Crystal record: LaRh2Pt3 (Cmmm)

The starting structure is a guess, made by putting other elements into another crystal's structure, and relaxing or resizing it with learned potentials.

r2SCAN: meta-GGA DFT (our DFT code), gave the structure
HSE06: hybrid DFT (our DFT code), relaxed for itself

Computing times, on virtual CPUs of a shared AMD EPYC server
Method | k-points | One run
r2SCAN (our DFT code) | 9×9×9 | 71 s on 1 CPU
r2SCAN+SOC (our DFT code) | 9×9×9 | 83 s on 2 CPUs
HSE06 (our DFT code) | 7×7×7 | 53 s on 6 CPUs
HSEsol (our DFT code) | 7×7×7 | 45 s on 6 CPUs
One run is the wall time to compute the 6-atom cell from scratch, at fixed geometry with those k-points, plus any analysis of its bands, orbitals and charges, which differs between methods.

The plasma energy is the unscreened one, from the bands' slopes on the Fermi surface, which was sampled on a fine grid of its own, and not on the k-mesh. It is not the plasmon's energy, which is shifted by transitions between bands. Among metals that have been measured, Drude fits to optical data mostly come within 10% of such values for simple and noble metals. They are up to about 40% lower for transition metals and their compounds, and lower still for strongly correlated ones. The mean over directions is a root mean square. Spin-orbit coupling can matter with Pt: in tests on metals with 5d elements, it lowered the plasma energy by 5% typically and 17% at most. The resistivity is only the part that phonons cause in a perfect, ordered crystal, by the Boltzmann equation with harmonic phonons and no thermal expansion. In tests, half of 74 compounds measured 1.1 to 2 times r2SCAN's value, or 1.2 to 2.1 times PBEsol's, in part from their defects. A quarter measured more, carbides often several times as much, and a few about a third less than was computed. Spin-orbit coupling is left out, and can matter with Pt: in tests with Ta, W, Re, Ir and Pt, leaving it out put the resistivity 4 to 36% low. The mean over directions is the inverse of the mean conductivity, and is near a polycrystal's value. HSE06 tends to make a metal's bands too wide and its moments too large, so a GGA is often nearer to measurement.

The crystal is orthorhombic (Cmmm). Its primitive cell in JSON:
{"lattice_angstrom": [[2.6629, -4.69, 0.0], [2.6629, 4.69, 0.0], [0.0, 0.0, 4.3512]], "species": ["Rh", "Rh", "La", "Pt", "Pt", "Pt"], "fractional": [[0.0, 0.5, 0.5], [0.5, 0.0, 0.5], [0.0, 0.0, 0.0], [0.5, 0.5, 0.5], [0.6698, 0.3302, 0.0], [0.3302, 0.6698, 0.0]]}

Method | Formation energy (eV/atom) | Volume per atom (Å³) | Resistivity from phonons at 300 K (mean over directions), in μΩ cm | Drude plasma energy (mean over directions), in eV
r2SCAN | −0.680 | 18.11 | 21.3 | 4.86
HSE06 | −0.725 | 17.93 | n/a | n/a

It has no band gap in r2SCAN, and the states at the Fermi level are mainly Rh d and Pt d. It has none in HSE06 or HSEsol either. Local-orbital vdW-DF2 in the program SIESTA disagrees on the volume per atom, giving 20.25 Å³.

At 0 K, r2SCAN finds no imaginary vibration in a supercell of 72 atoms.